CuGaSiSe4 (Ama2)

This crystal was modelled from CuGaSiSe4 (I-4; itself a constructed crystal) by rearranging the Cu and Ga atoms into a pattern of space group Ama2.

r2SCAN: meta-GGA DFT (VASP), gave the structure
HSE06: hybrid DFT (VASP), at the r2SCAN geometry
PBEsol: plane-wave DFT (Quantum ESPRESSO), relaxed for itself
PET-OMat-S: machine-learned potential, relaxed for itself

Computing times, on virtual CPUs of a shared Intel Xeon server
Method | k-points | One run
r2SCAN (VASP) | 4×4×3 | not given
r2SCAN (GPAW) | 4×4×3 | 3.8 min on 4 CPUs
PBEsol (Quantum ESPRESSO) | 4×4×3 | not given
B1WC (VASP) | 2×2×2 | not given
HSE06 (VASP) | 2×2×2 | not given
PET-OMat-S | n/a | under 1 s on 1 CPU
One run is the wall time to compute the 14-atom cell from scratch, at fixed geometry with those k-points, plus any analysis of its bands, orbitals and charges, which differs between methods.

The crystal is orthorhombic (Ama2). Its primitive cell in POSCAR format:
CuGaSiSe4
1.0
-2.8238 2.8238 -5.123
2.8238 -2.8238 -5.123
-5.6554 -5.6554 0
Si Cu Ga Se
2 2 2 8
Direct
0.4813 0.0163 0.75
0.0163 0.4813 0.25
0.0127 0.0127 0
0.0127 0.0127 0.5
0.4841 0.4841 0.5
0.4841 0.4841 0
0.6287 0.1054 0.994
0.1054 0.6287 0.494
0.6244 0.6403 0.75
0.1412 0.1347 0.25
0.6287 0.1054 0.506
0.1054 0.6287 0.006
0.1347 0.1412 0.75
0.6403 0.6244 0.25

Ga has 4 Se at 2.41 to 2.51 Å; Si has 4 Se at 2.20 to 2.39 Å; Cu has 4 Se at 2.38 to 2.42 Å.

At 0 K, PET-OMat-S finds no imaginary vibration in a supercell of 56 atoms. In r2SCAN another ordering, of space group C2, lies 50 meV/atom lower.

Method | Band gap (eV) | Formation energy (eV/atom) | Volume per atom (Å³) | Bulk modulus (GPa)
r2SCAN | 0.00 | −0.496 | 23.38 | n/a
HSE06 | 0.56 | n/a | n/a | n/a
PBEsol | 0.00 | −0.391 | 22.58 | n/a
PET-OMat-S | n/a | −0.405 | 24.14 | 35

It has no band gap in r2SCAN.